Relaxed structures from a DFT study of interstitial H in amorphous In-Zn oxide (In:Zn = 1:2)

They can include metastable forms and reference structures, such as a clean host or a free molecule. Learned potentials proposed many of the starting structures, and made any amorphous part.

A periodic cell (HIn24O84Zn48, charge -1), relaxed in HSE06:
157
Lattice="12.4378 0 0 0 12.4378 0 0 0 12.4378" pbc="T T T"
O 12.403 2.007 0.115
In 2.14 2.456 0.055
Zn 4.3 7.564 0.123
O 2.216 0.278 0.161
In 0.073 12.274 0.166
In 11.632 8.456 0.388
O 10.439 11.973 0.378
Zn 2.257 9.919 0.65
O 4.179 10.641 0.81
Zn 8.649 1.508 0.899
O 5.397 0.85 0.956
O 7.629 10.21 1.092
Zn 10.196 5.509 1.315
Zn 3.665 0.169 1.487
Zn 5.821 2.885 1.544
O 3.54 3.075 1.545
O 8.438 4.652 1.537
Zn 6.529 11.747 1.472
O 9.916 7.524 1.634
Zn 6.973 5.957 1.72
O 1.553 5.919 1.817
Zn 11.721 2.557 1.869
In 3.65 5.226 1.99
O 4.099 7.34 2.103
O 10.087 1.627 2.268
O 0.02 8.436 2.286
O 12.379 11.921 2.295
O 5.642 4.728 2.374
Zn 10.374 12.09 2.353
O 7.434 2.072 2.472
O 11.103 4.337 2.495
Zn 2.116 7.838 2.582
In 8.46 9.032 2.599
O 2.306 9.899 2.639
O 1.024 2.691 2.76
Zn 4.253 10.395 2.803
O 7.168 7.431 3.01
In 9.038 3.373 3.135
Zn 0.404 10.21 3.107
Zn 0.988 0.74 3.265
Zn 11.014 7.564 3.32
O 9.437 10.745 3.293
O 5.775 11.766 3.26
O 2.957 0.52 3.351
In 0.605 4.785 3.39
Zn 5.316 7.648 3.617
In 3.132 2.625 3.652
Zn 6.311 1.147 3.831
O 2.759 4.711 3.921
O 5.186 2.699 4.315
Zn 5.992 4.529 4.322
O 4.882 9.379 4.322
O 12.045 6.399 4.438
O 9.471 8.104 4.358
O 7.998 4.776 4.491
O 2.317 7.78 4.652
Zn 8.126 6.755 4.758
O 11.899 9.81 4.829
O 9.752 2.546 5.001
O 5.211 6.256 5.026
O 0.437 0.744 5.091
Zn 6.102 11.104 5.12
Zn 3.252 6.109 5.228
Zn 0.472 8.15 5.161
In 9.719 10.041 5.262
Zn 8.906 0.858 5.406
Zn 11.665 2.189 5.435
O 0.218 3.949 5.352
Zn 2.712 0.174 5.495
O 7.048 0.64 5.622
In 3.287 9.516 5.578
O 7.562 9.931 5.568
O 2.923 2.2 5.825
Zn 12.246 11.534 5.844
O 1.768 10.878 6.006
Zn 8.454 3.823 6.099
O 4.36 11.503 6.066
O 10.132 12.009 6.057
Zn 4.896 2.551 6.253
In 11.679 5.544 6.379
O 7.743 6.956 6.743
In 1.683 3.59 6.84
O 6.117 4.123 6.771
Zn 5.923 6.115 6.852
O 0.041 7.45 6.904
O 2.945 5.366 6.992
O 9.909 4.812 7.161
In 7.558 9.001 7.35
O 11.99 2.251 7.406
O 2.827 8.698 7.447
O 9.767 9.515 7.382
O 8.323 2.612 7.617
Zn 7.124 0.947 7.686
O 5.06 1.464 7.88
Zn 1.622 6.798 7.885
O 12.161 11.558 7.874
O 0.527 5.051 8.011
Zn 11.285 8.446 7.997
In 1.577 10.348 8.116
In 4.54 11.857 8.134
Zn 8.819 6.128 8.248
In 9.952 11.68 8.175
In 10.295 2.977 8.335
O 5.531 9.979 8.315
O 7.833 11.721 8.38
O 2.505 12.267 8.527
In 0.584 0.901 8.618
O 5.355 6.88 8.587
O 1.877 2.627 8.748
In 6.653 3.622 8.742
Zn 3.836 5.612 8.764
O 10.262 7.128 9.106
Zn 3.737 2.323 9.178
In 4.116 8.545 9.151
O 0.189 9.179 9.243
O 10.201 1.11 9.341
O 4.704 4.072 9.435
O 7.689 8.574 9.392
Zn 0.791 4.058 9.649
O 7.73 5.173 9.646
O 2.552 6.912 9.626
Zn 6.934 10.541 9.608
O 6.931 1.821 9.768
Zn 9.549 8.781 9.886
O 11.245 3.966 9.961
O 2.729 9.979 10.025
O 10.031 10.707 10.065
Zn 6.565 7.115 10.256
Zn 11.968 10.681 10.316
Zn 11.077 5.947 10.425
O 4.741 11.974 10.402
Zn 8.653 1.263 10.466
O 0.555 12.358 10.48
Zn 1.477 8.459 10.593
Zn 2.647 11.944 10.653
O 3.787 2.209 11.139
O 5.131 8.432 11.056
H 6.929 10.508 11.214
In 5.725 1.225 11.371
Zn 11.076 2.765 11.434
O 1.432 4.146 11.443
Zn 4.586 4.098 11.413
O 12.396 7.031 11.463
Zn 5.052 10.337 11.54
O 9.215 2.688 11.811
In 8.05 4.478 11.757
O 9.815 5.706 11.863
O 9.777 8.891 11.856
O 7.787 0.292 12.03
In 8.929 10.896 11.979
O 6.273 3.359 12.088
In 1.714 6.064 12.126
O 7.085 6.491 12.161
O 0.37 10.126 12.186
O 3.82 5.606 12.302
Zn 8.771 7.354 12.339
O 2.363 8.1 12.371

A periodic cell (In24O84Zn48), relaxed in r2SCAN:
156
Lattice="12.4378 0 0 0 12.4378 0 0 0 12.4378" pbc="T T T"
O 12.427 2.053 0.134
In 2.18 2.461 0.075
O 2.203 0.271 0.161
Zn 4.357 7.593 0.162
In 0.029 12.319 0.23
In 11.676 8.414 0.428
O 10.382 12.12 0.465
Zn 2.191 9.924 0.759
O 5.432 0.799 0.929
Zn 8.746 1.405 0.885
O 4.107 10.661 0.864
O 7.614 10.157 0.999
Zn 10.235 5.513 1.325
Zn 6.494 11.661 1.423
Zn 3.685 0.177 1.485
Zn 5.86 2.867 1.541
O 3.633 3.07 1.526
O 8.467 4.665 1.539
Zn 7.011 5.973 1.747
O 9.942 7.527 1.651
O 1.603 5.941 1.815
Zn 11.76 2.597 1.898
In 3.707 5.24 1.995
O 4.128 7.367 2.124
O 10.143 1.661 2.323
O 0.06 8.436 2.334
O 12.377 11.927 2.348
O 7.477 2.029 2.422
O 5.697 4.721 2.388
O 11.142 4.37 2.521
Zn 10.38 12.142 2.473
Zn 2.144 7.836 2.632
In 8.465 9.031 2.592
O 1.104 2.715 2.708
O 2.311 9.907 2.741
Zn 4.247 10.441 2.86
O 7.182 7.441 3.034
In 9.038 3.38 3.137
Zn 0.403 10.221 3.165
O 5.812 11.75 3.245
O 2.98 0.525 3.338
Zn 1.01 0.776 3.26
Zn 11.026 7.559 3.344
O 9.434 10.742 3.291
In 0.655 4.818 3.395
Zn 5.337 7.67 3.644
In 3.19 2.639 3.65
Zn 6.359 1.131 3.802
O 2.816 4.73 3.935
O 5.246 2.692 4.317
Zn 6.01 4.545 4.346
O 9.492 8.105 4.384
O 4.917 9.397 4.351
O 8.01 4.821 4.504
O 12.098 6.44 4.458
O 2.344 7.782 4.7
Zn 8.133 6.791 4.815
O 11.909 9.834 4.879
O 9.749 2.576 5.019
O 0.445 0.798 5.081
O 5.243 6.276 5.053
Zn 6.137 11.11 5.117
Zn 0.495 8.18 5.19
O 0.239 3.971 5.337
Zn 3.285 6.115 5.265
In 9.724 10.04 5.288
Zn 8.908 0.889 5.437
Zn 11.653 2.227 5.408
Zn 2.738 0.21 5.469
O 7.05 0.649 5.631
In 3.301 9.543 5.594
O 7.588 9.949 5.588
O 2.96 2.208 5.829
Zn 12.254 11.589 5.829
O 1.788 10.946 6.017
O 4.376 11.547 6.029
O 10.151 12.03 6.047
Zn 8.442 3.853 6.101
Zn 4.942 2.538 6.253
In 11.694 5.575 6.379
In 1.685 3.584 6.848
O 6.131 4.146 6.773
O 7.746 7.037 6.816
Zn 5.949 6.144 6.88
O 0.063 7.491 6.945
O 2.962 5.385 7.031
O 9.905 4.86 7.161
O 12.001 2.321 7.374
In 7.518 9.101 7.434
O 2.809 8.761 7.501
O 9.784 9.54 7.452
O 8.342 2.628 7.599
Zn 7.15 0.964 7.702
O 5.077 1.466 7.894
Zn 1.632 6.805 7.918
O 12.184 11.591 7.868
O 0.532 5.073 8.032
Zn 11.317 8.476 8.047
In 1.579 10.416 8.11
In 4.573 11.851 8.097
O 5.517 9.917 8.186
In 9.963 11.686 8.175
In 10.3 3.035 8.329
Zn 8.829 6.151 8.257
O 7.839 11.715 8.376
O 5.41 6.858 8.648
In 0.478 0.961 8.666
O 2.56 12.272 8.685
O 1.863 2.615 8.77
In 6.669 3.648 8.753
Zn 3.861 5.597 8.795
O 10.248 7.173 9.142
In 4.154 8.523 9.138
Zn 3.727 2.291 9.172
O 10.287 1.129 9.304
O 0.271 9.22 9.293
O 4.696 4.04 9.459
O 7.628 8.83 9.593
Zn 6.796 10.665 9.646
O 7.012 1.837 9.745
Zn 0.812 4.085 9.663
O 7.767 5.196 9.666
O 2.588 6.94 9.652
Zn 9.548 8.829 9.889
O 11.265 3.995 9.982
O 10.054 10.752 10.105
O 2.874 10.06 10.228
Zn 6.588 7.171 10.327
O 5.308 11.751 10.328
Zn 8.734 1.249 10.436
Zn 11.099 5.973 10.43
Zn 11.968 10.658 10.386
O 0.452 12.39 10.52
Zn 1.538 8.491 10.635
Zn 2.433 12.004 10.706
O 3.828 2.063 11.115
O 5.154 8.47 11.077
In 5.828 1.193 11.353
O 1.53 4.147 11.421
Zn 4.602 4.064 11.428
O 0.005 7.037 11.449
Zn 11.097 2.823 11.474
Zn 4.568 10.311 11.476
O 9.237 2.65 11.827
In 8.077 4.469 11.771
O 7.823 0.2 11.917
O 9.85 5.714 11.877
O 9.842 8.886 11.865
In 9.027 10.877 12.029
O 6.294 3.336 12.081
In 1.779 6.078 12.111
O 7.111 6.51 12.183
O 3.889 5.621 12.299
Zn 8.798 7.368 12.344
O 0.348 10.162 12.25
O 2.396 8.136 12.405

A periodic cell (HIn24O84Zn48, charge +1), relaxed in r2SCAN:
157
Lattice="12.4378 0 0 0 12.4378 0 0 0 12.4378" pbc="T T T"
O 12.367 2.058 0.1
Zn 5.065 7.317 0.114
O 2.263 8.229 0.12
In 12.408 12.299 0.216
O 2.083 0.302 0.279
In 11.436 8.388 0.268
O 10.181 12.277 0.503
O 4.431 10.686 0.749
O 5.484 0.781 0.807
Zn 8.903 1.43 1
O 7.597 10.086 1.056
Zn 3.709 0.085 1.32
Zn 10.239 5.521 1.256
O 3.604 3.075 1.418
Zn 6.235 11.399 1.432
Zn 5.837 2.791 1.458
O 8.468 4.631 1.506
Zn 3.464 9.211 1.485
O 1.597 5.762 1.605
O 9.878 7.506 1.608
Zn 1.485 7.629 1.845
Zn 11.816 2.584 1.893
In 3.69 5.274 1.914
Zn 7.076 5.903 1.913
O 4.356 7.464 1.972
O 12.328 8.563 2.17
O 5.662 4.677 2.316
O 12.354 11.924 2.334
O 7.542 2.053 2.354
O 10.246 1.652 2.476
O 11.146 4.373 2.459
In 8.494 8.993 2.622
Zn 10.39 12.109 2.555
O 1.093 2.635 2.828
O 2.448 9.845 3.017
In 9.109 3.406 3.145
O 7.185 7.431 3.084
Zn 0.536 10.221 3.051
O 3.035 0.465 3.162
Zn 1.082 0.665 3.299
O 9.367 10.749 3.321
O 5.764 11.869 3.26
In 0.669 4.79 3.36
Zn 11.112 7.618 3.396
In 3.197 2.594 3.573
Zn 6.414 1.204 3.745
Zn 5.356 7.841 3.662
Zn 3.893 11.174 3.745
O 2.83 4.739 3.837
H 2.641 8.406 4.039
O 5.237 2.7 4.268
Zn 5.985 4.553 4.292
O 12.287 6.492 4.374
O 9.541 8.036 4.383
O 7.995 4.816 4.469
O 4.939 9.514 4.472
O 11.864 9.848 4.697
Zn 8.109 6.816 4.86
O 2.519 7.87 4.868
Zn 6.386 11.096 4.917
O 9.81 2.58 5.034
O 5.256 6.31 4.973
O 0.622 0.661 5.202
Zn 3.328 6.042 5.207
Zn 8.984 0.865 5.313
O 0.187 3.97 5.298
In 9.762 9.972 5.287
Zn 11.737 2.164 5.378
O 7.129 0.589 5.52
Zn 0.708 8.568 5.456
O 7.638 9.82 5.476
O 2.918 2.317 5.777
Zn 12.267 11.447 5.855
O 4.1 11.676 5.869
Zn 2.473 0.359 6.025
Zn 8.498 3.867 6.048
O 10.197 12.005 5.974
In 3.633 9.48 6.065
O 1.626 10.355 6.113
Zn 4.864 2.611 6.202
In 11.702 5.663 6.273
In 1.628 3.644 6.816
O 6.012 4.173 6.766
Zn 5.919 6.167 6.82
O 7.69 7.082 6.818
O 0.015 7.54 6.936
O 2.907 5.39 6.969
O 9.918 4.901 7.102
O 11.978 2.294 7.329
In 7.359 9.22 7.393
O 9.778 9.53 7.45
Zn 7.125 0.981 7.559
O 8.295 2.682 7.551
O 2.664 8.515 7.716
O 5.155 9.729 7.742
O 5.07 1.435 7.761
O 12.103 11.531 7.911
O 0.456 5.089 8.013
Zn 1.553 6.789 8.017
In 4.59 11.816 7.981
Zn 11.314 8.464 8.141
O 7.684 11.592 8.081
In 9.872 11.681 8.075
O 2.454 12.29 8.145
Zn 8.818 6.176 8.185
In 1.52 10.317 8.226
In 10.288 3.042 8.259
In 0.483 0.933 8.581
O 5.339 6.762 8.607
O 1.84 2.616 8.685
In 6.642 3.649 8.702
Zn 3.827 5.445 8.699
Zn 3.692 2.208 9.055
O 10.193 1.118 9.206
O 10.175 7.173 9.158
In 4.053 8.356 9.221
O 0.22 9.206 9.448
O 4.648 3.908 9.48
O 7.467 8.927 9.491
Zn 0.769 4.045 9.632
O 6.964 1.817 9.662
O 7.679 5.245 9.652
O 2.61 6.677 9.732
Zn 9.402 8.868 9.768
Zn 7.063 10.941 9.817
O 11.216 3.956 9.97
O 9.873 10.796 10.041
O 5.231 11.668 10.038
Zn 6.643 7.122 10.103
O 2.775 10.287 10.226
Zn 11.785 10.833 10.197
Zn 8.671 1.161 10.371
Zn 11.019 5.946 10.434
O 0.503 0.01 10.472
Zn 2.508 12.242 10.76
O 3.611 1.49 10.87
O 5.123 8.469 11.001
In 5.748 1.082 11.204
Zn 1.388 9.222 11.155
O 1.709 4.119 11.287
Zn 4.539 10.325 11.317
O 7.626 12.174 11.299
Zn 11.009 2.744 11.421
Zn 4.697 4.245 11.367
O 12.332 6.869 11.574
In 1.909 6.181 11.719
O 9.605 8.826 11.747
O 9.136 2.516 11.813
In 8.013 4.395 11.767
O 9.685 5.698 11.828
O 6.219 3.28 11.987
O 12.313 10.221 12.077
In 9.004 10.824 12.097
O 6.909 6.519 12.197
O 3.952 5.701 12.257
In 2.16 2.434 12.425
Zn 8.62 7.332 12.359

A periodic cell (HIn24O84Zn48, charge +1), relaxed in HSE06:
157
Lattice="12.4378 0 0 0 12.4378 0 0 0 12.4378" pbc="T T T"
O 12.361 2.058 0.104
Zn 5.049 7.307 0.101
O 2.265 8.218 0.119
In 12.413 12.303 0.215
O 2.077 0.327 0.271
In 11.431 8.4 0.263
O 10.188 12.265 0.496
O 4.424 10.691 0.743
O 5.487 0.789 0.793
Zn 8.91 1.437 0.997
O 7.624 10.102 1.068
Zn 3.707 0.1 1.311
Zn 10.222 5.534 1.284
Zn 5.854 2.8 1.45
O 3.573 3.08 1.414
Zn 6.224 11.389 1.429
O 8.461 4.633 1.514
Zn 3.46 9.217 1.495
O 1.587 5.738 1.605
O 9.88 7.521 1.602
Zn 1.467 7.601 1.815
Zn 11.811 2.581 1.897
In 3.675 5.27 1.905
Zn 7.061 5.908 1.906
O 4.349 7.462 1.966
O 12.33 8.557 2.156
O 5.644 4.684 2.304
O 12.369 11.923 2.324
O 7.545 2.057 2.36
O 10.237 1.644 2.473
O 11.138 4.363 2.463
Zn 10.402 12.092 2.538
In 8.508 8.993 2.619
O 1.077 2.635 2.858
O 2.456 9.855 3.029
Zn 0.54 10.212 3.044
In 9.108 3.399 3.142
O 7.191 7.444 3.075
O 3.041 0.483 3.156
Zn 1.088 0.664 3.306
O 9.382 10.737 3.328
O 5.762 11.862 3.259
In 0.66 4.776 3.366
Zn 11.135 7.647 3.425
In 3.192 2.603 3.567
Zn 6.409 1.2 3.745
Zn 5.354 7.841 3.659
O 2.822 4.74 3.826
Zn 3.893 11.185 3.758
H 2.638 8.428 4.049
O 5.227 2.701 4.257
Zn 5.987 4.549 4.273
O 12.261 6.452 4.376
O 9.538 8.046 4.376
O 7.998 4.803 4.469
O 4.939 9.509 4.496
O 11.868 9.832 4.699
Zn 8.113 6.814 4.847
O 2.52 7.883 4.868
Zn 6.394 11.086 4.911
O 9.813 2.572 5.024
O 5.258 6.302 4.968
O 0.625 0.648 5.21
Zn 3.328 6.049 5.193
Zn 9.001 0.849 5.308
O 0.209 3.964 5.316
In 9.763 9.967 5.292
Zn 11.751 2.17 5.396
O 7.143 0.589 5.507
Zn 0.724 8.584 5.494
O 7.649 9.826 5.498
O 2.921 2.33 5.772
Zn 12.266 11.438 5.868
O 4.076 11.67 5.88
Zn 2.473 0.379 6.035
Zn 8.534 3.859 6.044
O 10.2 11.987 5.984
In 3.632 9.492 6.074
O 1.619 10.343 6.142
Zn 4.869 2.611 6.197
In 11.721 5.645 6.281
In 1.655 3.659 6.814
O 6.003 4.163 6.792
Zn 5.936 6.151 6.809
O 7.697 7.08 6.815
O 0.018 7.521 6.938
O 2.916 5.397 6.962
O 9.941 4.894 7.106
O 11.959 2.279 7.348
In 7.365 9.209 7.392
Zn 7.122 0.986 7.546
O 9.788 9.53 7.452
O 8.295 2.693 7.565
O 2.677 8.532 7.725
O 5.156 9.742 7.743
O 5.067 1.414 7.751
O 12.105 11.534 7.926
O 0.477 5.08 8.004
Zn 1.565 6.787 8.015
In 4.576 11.814 7.986
Zn 11.321 8.454 8.143
O 7.7 11.609 8.078
In 9.873 11.676 8.08
Zn 8.833 6.17 8.182
In 1.525 10.321 8.242
O 2.45 12.285 8.154
In 10.281 3.03 8.269
In 0.484 0.928 8.573
O 5.344 6.765 8.596
O 1.841 2.605 8.662
In 6.645 3.65 8.712
Zn 3.839 5.448 8.692
Zn 3.698 2.214 9.054
O 10.168 1.114 9.204
O 10.175 7.179 9.167
In 4.068 8.348 9.204
O 0.223 9.215 9.445
O 4.651 3.912 9.481
O 7.463 8.925 9.475
Zn 0.762 4.022 9.617
O 6.939 1.827 9.673
O 7.682 5.237 9.654
O 2.617 6.678 9.73
Zn 9.393 8.876 9.769
Zn 7.057 10.954 9.795
O 11.212 3.95 9.964
O 9.873 10.796 10.04
O 5.224 11.67 10.034
Zn 6.641 7.117 10.099
O 2.761 10.309 10.235
Zn 11.786 10.84 10.194
Zn 8.648 1.164 10.368
O 0.488 0.033 10.47
Zn 11.011 5.95 10.451
Zn 2.491 12.264 10.753
O 3.614 1.502 10.87
O 5.104 8.466 10.986
In 5.738 1.073 11.198
Zn 1.39 9.23 11.161
O 1.691 4.119 11.283
Zn 4.522 10.319 11.309
O 7.621 12.162 11.294
Zn 11.004 2.732 11.411
Zn 4.7 4.238 11.369
O 12.335 6.88 11.588
In 1.907 6.176 11.703
O 9.131 2.52 11.809
In 8.018 4.398 11.776
O 9.682 5.69 11.841
O 9.607 8.838 11.75
O 6.232 3.299 11.99
O 12.314 10.226 12.078
In 9.003 10.83 12.09
O 6.91 6.533 12.192
O 3.935 5.691 12.255
In 2.147 2.445 12.419
Zn 8.631 7.332 12.361

A periodic cell (HIn24O84Zn48, charge +1), relaxed in r2SCAN:
157
Lattice="12.4378 0 0 0 12.4378 0 0 0 12.4378" pbc="T T T"
O 12.356 2.044 0.111
Zn 4.952 7.41 0.094
O 2.325 8.311 0.06
In 12.403 12.286 0.226
O 2.074 0.306 0.271
In 11.653 8.381 0.351
O 10.173 12.238 0.567
O 4.415 10.681 0.734
O 5.495 0.782 0.787
Zn 8.922 1.419 1.015
O 7.623 10.075 1.035
Zn 3.708 0.089 1.274
Zn 10.262 5.554 1.25
Zn 5.83 2.806 1.405
O 3.587 3.076 1.383
Zn 6.227 11.384 1.366
O 8.486 4.664 1.492
Zn 3.264 9.302 1.496
O 9.996 7.55 1.634
O 1.595 5.86 1.675
Zn 7.044 5.913 1.795
Zn 11.796 2.536 1.911
In 3.656 5.237 1.869
O 4.205 7.481 1.968
O 0.164 8.5 2.228
O 7.547 2.113 2.312
O 5.645 4.69 2.283
O 11.145 4.35 2.425
O 12.333 11.894 2.357
O 10.222 1.619 2.536
In 8.475 8.963 2.587
Zn 10.361 12.056 2.613
Zn 1.807 7.522 2.69
O 1.052 2.622 2.876
O 7.163 7.396 3.039
O 3.094 0.567 3.111
In 9.126 3.448 3.135
Zn 0.642 10.225 3.072
O 2.62 10.123 3.18
Zn 1.128 0.633 3.265
O 5.937 11.867 3.264
In 0.638 4.785 3.351
Zn 11.129 7.703 3.351
O 9.08 10.876 3.445
In 3.184 2.635 3.573
Zn 5.292 7.619 3.559
Zn 6.443 1.305 3.711
O 2.823 4.727 3.825
Zn 4.111 11.437 3.815
Zn 5.985 4.548 4.248
O 5.23 2.711 4.276
O 9.48 8.043 4.321
O 12.139 6.457 4.385
O 7.981 4.809 4.467
O 5.026 9.276 4.525
O 11.716 9.777 4.53
O 2.295 7.666 4.603
Zn 7.29 11.382 4.555
Zn 8.08 6.8 4.839
O 9.934 2.745 5.036
O 5.219 6.239 4.983
H 5.85 9.44 5.039
O 0.606 0.631 5.163
Zn 3.261 6.047 5.227
Zn 11.852 2.219 5.343
O 0.27 4.012 5.326
Zn 0.492 8.379 5.32
In 9.73 9.891 5.32
O 7.339 0.72 5.429
Zn 9.212 1.035 5.37
In 3.179 9.415 5.519
O 7.522 9.752 5.462
O 2.924 2.335 5.794
Zn 12.18 11.429 5.801
O 3.842 11.523 5.795
Zn 2.412 0.421 6.035
O 1.3 10.204 6.036
O 10.182 11.956 5.964
Zn 8.468 3.896 6.072
Zn 4.87 2.643 6.217
In 11.679 5.613 6.318
O 6.066 4.151 6.778
Zn 5.906 6.154 6.823
O 7.686 7.086 6.809
In 1.675 3.676 6.871
O 12.42 7.496 6.949
O 2.956 5.394 7.011
O 9.892 4.901 7.151
O 11.979 2.285 7.312
In 7.385 9.223 7.442
O 9.759 9.507 7.435
Zn 7.133 0.964 7.541
O 8.323 2.644 7.532
O 2.749 8.568 7.507
O 5.069 1.326 7.677
O 5.324 9.766 7.871
O 12.084 11.533 7.916
In 4.549 11.708 7.875
O 0.484 5.094 8.044
Zn 1.582 6.83 7.99
O 2.417 12.27 8.047
In 1.519 10.281 8.126
O 7.732 11.6 8.067
In 9.891 11.678 8.098
Zn 8.79 6.193 8.214
Zn 11.308 8.45 8.154
In 10.3 3.038 8.267
In 0.477 0.929 8.575
O 5.379 6.748 8.621
O 1.849 2.602 8.714
In 6.667 3.653 8.721
Zn 3.829 5.484 8.778
Zn 3.719 2.156 9.011
In 4.103 8.41 9.076
O 10.208 1.125 9.234
O 10.18 7.164 9.169
O 4.641 3.879 9.446
O 0.257 9.189 9.405
O 6.953 1.802 9.637
O 7.542 8.924 9.556
Zn 0.803 4.078 9.673
O 7.699 5.226 9.679
O 2.618 6.778 9.707
Zn 7.002 10.925 9.778
Zn 9.463 8.843 9.852
O 11.236 3.947 9.978
O 9.931 10.776 10.04
O 5.201 11.698 10.019
O 2.791 10.326 10.11
Zn 6.618 7.187 10.164
Zn 11.847 10.819 10.184
Zn 8.657 1.149 10.366
Zn 11.042 5.938 10.436
O 0.512 0.03 10.471
Zn 2.506 12.239 10.737
O 3.598 1.493 10.852
O 5.105 8.487 10.943
Zn 1.464 9.223 11.074
In 5.737 1.061 11.173
O 1.736 4.188 11.324
Zn 4.678 4.249 11.335
Zn 4.509 10.325 11.284
O 7.631 12.142 11.275
Zn 11.01 2.711 11.401
O 12.347 6.858 11.557
O 9.138 2.496 11.818
In 8.041 4.392 11.76
O 9.695 5.715 11.825
In 1.919 6.289 11.806
O 9.757 8.836 11.815
O 6.223 3.304 11.952
O 12.389 10.234 12.066
In 9.035 10.807 12.063
O 3.97 5.721 12.235
O 6.923 6.621 12.226
Zn 8.685 7.37 12.329
In 2.149 2.437 12.379

A periodic cell (HIn24O84Zn48, charge +1), relaxed in HSE06:
157
Lattice="12.4378 0 0 0 12.4378 0 0 0 12.4378" pbc="T T T"
O 12.351 2.04 0.113
Zn 4.919 7.407 0.081
O 2.333 8.301 0.061
In 12.409 12.287 0.228
O 2.067 0.331 0.262
In 11.651 8.392 0.349
O 10.178 12.227 0.558
O 4.408 10.696 0.729
O 5.501 0.794 0.773
Zn 8.929 1.429 1.008
O 7.644 10.09 1.049
Zn 3.706 0.115 1.261
Zn 10.248 5.562 1.272
Zn 5.853 2.819 1.396
O 3.552 3.083 1.38
Zn 6.217 11.377 1.369
O 8.48 4.662 1.493
Zn 3.276 9.31 1.501
O 9.999 7.561 1.635
O 1.587 5.844 1.688
Zn 7.031 5.913 1.775
Zn 11.794 2.546 1.908
In 3.641 5.231 1.864
O 4.194 7.481 1.972
O 0.158 8.498 2.219
O 7.551 2.118 2.319
O 5.627 4.697 2.271
O 11.138 4.349 2.435
O 12.341 11.893 2.351
O 10.216 1.619 2.523
In 8.478 8.965 2.587
Zn 10.363 12.052 2.595
Zn 1.791 7.507 2.69
O 1.032 2.624 2.909
O 7.167 7.401 3.021
O 3.092 0.582 3.105
In 9.127 3.443 3.13
Zn 0.632 10.217 3.071
O 2.616 10.122 3.192
Zn 1.124 0.638 3.274
O 5.93 11.864 3.266
In 0.629 4.779 3.363
Zn 11.131 7.713 3.365
O 9.087 10.868 3.45
In 3.177 2.642 3.568
Zn 5.299 7.622 3.556
Zn 6.447 1.302 3.712
O 2.816 4.723 3.818
Zn 4.101 11.458 3.823
Zn 5.99 4.543 4.23
O 5.221 2.708 4.263
O 9.467 8.055 4.312
O 12.122 6.439 4.393
O 7.987 4.795 4.466
O 11.711 9.751 4.535
O 2.285 7.665 4.604
O 5.017 9.255 4.556
Zn 7.283 11.373 4.557
Zn 8.081 6.795 4.827
O 9.937 2.726 5.022
O 5.228 6.229 4.975
H 5.834 9.431 5.066
O 0.609 0.62 5.172
Zn 3.273 6.048 5.213
O 0.288 4.013 5.345
Zn 0.489 8.366 5.338
In 9.726 9.888 5.321
O 7.349 0.717 5.418
Zn 9.221 1.016 5.369
Zn 11.867 2.225 5.362
In 3.153 9.424 5.494
O 7.523 9.755 5.48
O 2.928 2.343 5.788
Zn 12.178 11.422 5.815
O 3.828 11.511 5.801
Zn 2.415 0.43 6.04
O 10.185 11.94 5.976
Zn 8.512 3.885 6.065
O 1.285 10.187 6.053
Zn 4.876 2.637 6.208
In 11.699 5.599 6.332
O 6.053 4.14 6.801
Zn 5.926 6.139 6.816
O 7.698 7.079 6.808
In 1.705 3.691 6.867
O 2.966 5.405 7.005
O 12.425 7.475 6.961
O 9.918 4.891 7.154
O 11.959 2.268 7.329
In 7.401 9.21 7.444
O 9.765 9.505 7.43
Zn 7.134 0.967 7.534
O 8.324 2.651 7.543
O 2.776 8.6 7.505
O 5.066 1.306 7.667
O 5.358 9.793 7.908
O 12.086 11.536 7.929
In 4.537 11.703 7.877
O 0.509 5.083 8.036
Zn 1.596 6.83 7.992
O 2.415 12.26 8.046
In 1.526 10.279 8.129
O 7.755 11.618 8.069
In 9.896 11.671 8.105
Zn 8.807 6.182 8.216
Zn 11.315 8.445 8.154
In 10.295 3.026 8.276
In 0.483 0.923 8.564
O 5.391 6.756 8.616
O 1.853 2.592 8.687
In 6.668 3.651 8.727
Zn 3.844 5.494 8.771
Zn 3.728 2.167 9.015
In 4.123 8.41 9.056
O 10.186 1.124 9.238
O 10.183 7.17 9.177
O 4.646 3.889 9.45
O 0.265 9.2 9.397
O 7.546 8.92 9.546
O 6.927 1.81 9.647
Zn 0.798 4.054 9.66
O 7.717 5.196 9.677
O 2.63 6.788 9.703
Zn 6.986 10.931 9.75
Zn 9.46 8.848 9.861
O 11.234 3.94 9.971
O 9.939 10.773 10.042
O 5.189 11.707 10.021
O 2.779 10.349 10.12
Zn 6.609 7.206 10.173
Zn 11.856 10.826 10.181
Zn 8.631 1.145 10.36
O 0.499 0.056 10.467
Zn 11.039 5.941 10.451
Zn 2.49 12.261 10.73
O 3.599 1.508 10.854
O 5.086 8.49 10.931
Zn 1.473 9.228 11.079
In 5.725 1.049 11.168
O 1.714 4.19 11.323
Zn 4.692 4.251 11.338
Zn 4.491 10.324 11.276
O 7.625 12.124 11.266
Zn 11.008 2.681 11.378
O 12.35 6.871 11.568
O 9.136 2.495 11.809
In 8.057 4.389 11.754
O 9.694 5.71 11.836
In 1.913 6.288 11.801
O 9.757 8.849 11.825
O 6.241 3.328 11.955
O 12.395 10.239 12.067
In 9.032 10.812 12.057
O 3.95 5.712 12.237
O 6.92 6.641 12.216
Zn 8.697 7.367 12.334
In 2.137 2.451 12.371
